Relaxed structures: Cmcm TlI(001) on Cmcm La3TaO7(001)

3 cells of TlI(001) on 2 of La3TaO7(001), with [110] along [1-10]; the film is strained by −0.3% and −4.7% in the plane and +3.0% along its normal. The learned potential PET-MAD placed the film on the substrate, for up to three pairs of terminations. DFT then relaxed up to 6 Å on each side of the interface, with the rest of the substrate held and the rest of the film rigid, and the same atoms of each slab alone.

The interface (21 I, 30 La, 70 O, 10 Ta and 21 Tl atoms), relaxed in r2SCAN+rVV10:
152
Lattice="6.7355 0 0 -1.6808 12.4866 0 0 0 50.4" pbc="T T F"
O 4.205 1.31 6.761
O -0.269 2.835 6.771
O -0.003 7.553 6.761
O 2.258 9.078 6.771
La 2.646 6.072 7.063
La -1.562 12.315 7.063
Ta 4.634 3.112 7.173
O 2.695 3.694 7.188
O 4.831 5.125 7.196
Ta 0.426 9.355 7.173
O 5.222 9.938 7.188
O 0.623 11.368 7.196
La 3.385 0.312 8.784
La 0.971 3.225 8.785
La -0.823 6.555 8.784
La 3.499 9.468 8.785
O 1.088 0.894 8.861
O 1.298 5.574 8.855
O 3.616 7.137 8.861
O 3.825 11.818 8.855
O 4.884 2.718 8.981
O 0.676 8.962 8.981
O 2.713 3.517 10.626
O 4.992 5.045 10.621
O 5.24 9.76 10.626
O 0.784 11.288 10.621
Ta 4.653 3.091 10.925
La 2.553 6.205 10.872
Ta 0.445 9.334 10.925
La -1.655 12.448 10.872
O 4.268 1.169 11.129
O -0.157 2.725 11.123
O 0.06 7.412 11.129
O 2.37 8.969 11.123
O 1.31 0.651 12.811
La 1.689 2.955 12.811
O 4.358 3.527 12.811
O 1.432 5.273 12.811
La 5.89 5.787 12.811
O 3.837 6.894 12.811
La 4.216 9.199 12.811
O 0.15 9.77 12.811
O 3.96 11.517 12.811
La 1.682 12.03 12.811
O 4.259 1.185 14.482
O -0.169 2.741 14.482
O 0.05 7.429 14.482
O 2.358 8.984 14.482
La 0 0 14.749
Ta 4.631 3.122 14.749
La 2.527 6.243 14.749
Ta 0.423 9.365 14.749
O 2.697 3.503 15.015
O 5.004 5.058 15.015
O 5.224 9.746 15.015
O 0.796 11.301 15.015
La 3.373 0.456 16.686
O 1.095 0.97 16.686
O 4.904 2.717 16.686
La 0.839 3.288 16.686
O 1.217 5.592 16.686
La -0.835 6.699 16.686
O 3.622 7.213 16.686
O 0.696 8.96 16.686
La 3.366 9.531 16.686
O 3.745 11.836 16.686
O 2.697 3.503 18.356
O 5.004 5.058 18.356
O 5.224 9.746 18.356
O 0.796 11.301 18.356
La 0 0 18.623
Ta 4.631 3.122 18.623
La 2.527 6.243 18.623
Ta 0.423 9.365 18.623
O 4.259 1.185 18.89
O -0.169 2.741 18.89
O 0.05 7.429 18.89
O 2.358 8.984 18.89
La 1.736 2.943 20.548
La 5.906 5.715 20.55
O 3.847 6.857 20.548
La 4.25 9.148 20.533
O 0.125 9.835 20.54
La 1.696 11.997 20.548
O 1.31 0.636 20.607
O 4.33 3.542 20.553
O 1.472 5.281 20.593
O 3.967 11.489 20.559
O -0.15 3.036 22.117
O -0.207 7.526 22.086
O 2.309 9.005 22.133
O 4.252 1.219 22.183
Ta 4.657 3.141 22.544
La 2.636 6.15 22.523
Ta 0.358 9.372 22.506
La -1.619 12.341 22.526
O 2.701 3.481 22.839
O 4.907 5.131 22.818
O 5.167 9.856 22.789
O 0.846 11.293 22.84
O 1.19 1.01 24.315
O 5.108 2.606 24.325
La 0.731 3.278 24.317
O 1.135 5.534 24.337
La -0.769 6.845 24.301
O 0.708 8.77 24.292
La 3.075 9.544 24.262
La 3.473 0.639 24.352
O 3.722 7.371 24.412
O 3.662 11.777 24.453
Tl 6.628 0.343 26.34
Tl 2.481 6.267 26.434
I 2.916 2.776 27.013
I 1.007 10.825 27.042
I -0.822 6.315 27.608
Tl 4.054 9.559 27.868
Tl 2.596 0.576 29.858
Tl 4.302 4.416 29.978
I 2.667 7.662 30.06
I 4.223 11.842 30.07
I 0.726 3.496 30.325
Tl -0.384 8.646 30.285
Tl 0.357 1.251 32.784
I 3.986 2.34 32.778
Tl 2.042 5.413 32.784
I 5.671 6.502 32.778
Tl 3.727 9.575 32.784
I 0.62 10.664 32.778
Tl 2.788 0.408 35.464
I 0.845 3.492 35.47
Tl 4.473 4.57 35.464
I 2.53 7.654 35.47
Tl -0.578 8.732 35.464
I 4.215 11.816 35.47
Tl 0.357 1.251 38.156
I 3.986 2.34 38.15
Tl 2.042 5.413 38.156
I 5.671 6.502 38.15
Tl 3.727 9.575 38.156
I 0.62 10.664 38.15
Tl 2.765 0.376 40.921
I 0.825 3.527 40.896
Tl 4.45 4.538 40.921
I 2.51 7.689 40.896
Tl -0.6 8.701 40.921
I 4.195 11.852 40.896
Tl 0.335 1.315 43.499
Tl 2.02 5.477 43.499
Tl 3.705 9.639 43.499
I 3.795 2.384 43.574
I 5.479 6.546 43.574
I 0.429 10.708 43.574

The strained slab of Cmcm TlI(001) alone (21 I and 21 Tl atoms), relaxed in r2SCAN+rVV10:
42
Lattice="6.7355 0 0 -1.6808 12.4866 0 0 0 30.24" pbc="T T F"
I 3.775 2.364 7.007
I 5.458 6.527 7.009
I 0.414 10.688 7.009
Tl 0.347 1.286 7.092
Tl 2.031 5.45 7.09
Tl 3.717 9.618 7.099
Tl 2.761 0.352 9.681
I 0.819 3.504 9.7
Tl 4.446 4.511 9.681
I 2.505 7.665 9.702
Tl -0.604 8.671 9.681
I 4.191 11.825 9.702
Tl 0.345 1.23 12.443
I 3.973 2.319 12.437
Tl 2.03 5.392 12.443
I 5.658 6.481 12.437
Tl 3.714 9.554 12.443
I 0.607 10.644 12.437
Tl 2.775 0.387 15.123
I 0.832 3.471 15.129
Tl 4.46 4.549 15.123
I 2.517 7.633 15.129
Tl -0.591 8.711 15.123
I 4.202 11.795 15.129
Tl 0.345 1.23 17.815
I 3.973 2.319 17.809
Tl 2.03 5.392 17.815
I 5.658 6.481 17.809
Tl 3.714 9.554 17.815
I 0.607 10.644 17.809
Tl 2.753 0.355 20.58
I 0.812 3.507 20.555
Tl 4.438 4.518 20.58
I 2.497 7.669 20.555
Tl -0.613 8.68 20.58
I 4.182 11.831 20.555
Tl 0.322 1.294 23.158
I 3.782 2.363 23.233
Tl 2.007 5.457 23.158
I 5.467 6.525 23.233
Tl 3.692 9.619 23.158
I 0.416 10.688 23.233

The interface (21 I, 30 La, 70 O, 10 Ta and 21 Tl atoms), relaxed in r2SCAN+rVV10:
152
Lattice="6.7355 0 0 -1.6808 12.4866 0 0 0 50.4" pbc="T T F"
O 1.303 1.067 7.036
O 4.942 2.657 7.004
O 1.054 5.439 7.038
O 3.83 7.31 7.036
O 0.734 8.901 7.004
O 3.582 11.682 7.038
La 3.519 0.588 7.079
La 0.658 3.206 7.087
La -0.689 6.832 7.079
La 3.185 9.449 7.087
O 2.672 3.551 8.57
O 4.972 5.099 8.567
O 5.199 9.795 8.57
O 0.764 11.343 8.567
Ta 4.609 3.154 8.836
La 2.635 6.086 8.772
Ta 0.4 9.398 8.836
La -1.573 12.329 8.772
O 4.149 1.249 9.203
O -0.189 2.858 9.208
O -0.059 7.493 9.203
O 2.339 9.102 9.208
O 1.314 0.623 10.779
La 1.709 2.925 10.82
O 4.334 3.562 10.81
O 1.458 5.261 10.774
La 5.91 5.756 10.821
O 3.842 6.866 10.779
La 4.236 9.168 10.82
O 0.126 9.805 10.81
O 3.985 11.504 10.774
La 1.702 11.999 10.821
O 4.259 1.185 12.458
O -0.169 2.741 12.458
O 0.05 7.429 12.458
O 2.358 8.984 12.458
La 0 0 12.724
Ta 4.631 3.122 12.724
La 2.527 6.243 12.724
Ta 0.423 9.365 12.724
O 2.697 3.503 12.991
O 5.004 5.058 12.991
O 5.224 9.746 12.991
O 0.796 11.301 12.991
La 3.373 0.456 14.662
O 1.095 0.97 14.662
O 4.904 2.717 14.662
La 0.839 3.288 14.662
O 1.217 5.592 14.662
La -0.835 6.699 14.662
O 3.622 7.213 14.662
O 0.696 8.96 14.662
La 3.366 9.531 14.662
O 3.745 11.836 14.662
O 2.697 3.503 16.332
O 5.004 5.058 16.332
O 5.224 9.746 16.332
O 0.796 11.301 16.332
La 0 0 16.599
Ta 4.631 3.122 16.599
La 2.527 6.243 16.599
Ta 0.423 9.365 16.599
O 4.259 1.185 16.866
O -0.169 2.741 16.866
O 0.05 7.429 16.866
O 2.358 8.984 16.866
O 1.31 0.651 18.536
La 1.689 2.955 18.536
O 4.358 3.527 18.536
O 1.432 5.273 18.536
La 5.89 5.787 18.536
O 3.837 6.894 18.536
La 4.216 9.199 18.536
O 0.15 9.77 18.536
O 3.96 11.517 18.536
La 1.682 12.03 18.536
O 4.191 1.152 20.244
O -0.19 2.592 20.209
O 2.394 9.034 20.166
O 0.114 7.436 20.288
Ta 4.596 3.091 20.441
La 6.714 0.03 20.473
La 2.471 6.312 20.451
Ta 0.462 9.383 20.461
O 2.7 3.579 20.709
O 0.734 11.343 20.723
O 5.205 4.923 20.788
O 5.27 9.722 20.75
O 4.799 2.603 22.396
La 0.772 3.341 22.372
O 1.278 5.595 22.429
O 3.617 7.105 22.364
O 0.955 9.109 22.391
La 3.275 0.239 22.55
O 1.081 1.051 22.45
La 3.527 9.478 22.509
O 3.788 11.853 22.507
La -0.761 6.743 22.619
O 5.39 8.822 23.747
O 2.663 3.626 24.028
O 5.025 4.991 23.988
O 0.093 11.31 24.059
Ta 4.514 3.103 24.189
La 2.697 6.039 24.193
Ta 0.469 9.406 24.234
La 6.651 0.274 24.326
O -0.288 2.706 24.551
O 0.851 7.482 24.626
O 4.234 1.223 24.653
O 2.326 9.782 24.672
Tl 0.459 4.325 26.333
Tl 2.511 8.511 26.895
I -0.779 9.535 27.021
Tl 4.346 0.154 27.146
I 4.024 4.437 27.142
I 1.364 1.17 27.266
I 0.732 6.226 29.711
I 2.339 10.338 29.8
Tl 4.34 7.155 29.851
Tl -0.922 11.439 29.89
I 5.409 1.962 30.036
Tl 2.307 3.13 29.952
I 1.971 0.856 32.536
Tl 0.027 3.929 32.542
I 3.656 5.019 32.536
Tl 1.712 8.091 32.542
I 5.341 9.181 32.536
Tl 3.397 12.254 32.542
I 5.565 2.008 35.228
Tl 2.458 3.086 35.222
I 0.515 6.17 35.228
Tl 4.143 7.248 35.222
I 2.2 10.332 35.228
Tl -0.908 11.411 35.222
I 1.971 0.856 37.909
Tl 0.027 3.929 37.914
I 3.656 5.019 37.909
Tl 1.712 8.091 37.914
I 5.341 9.181 37.909
Tl 3.397 12.254 37.914
I 5.545 2.044 40.655
Tl 2.435 3.055 40.679
I 0.495 6.206 40.655
Tl 4.12 7.217 40.679
I 2.18 10.368 40.655
Tl -0.93 11.379 40.679
I 1.78 0.9 43.332
Tl 0.005 3.994 43.257
I 3.465 5.063 43.332
Tl 1.69 8.156 43.257
I 5.149 9.225 43.332
Tl 3.375 12.318 43.257
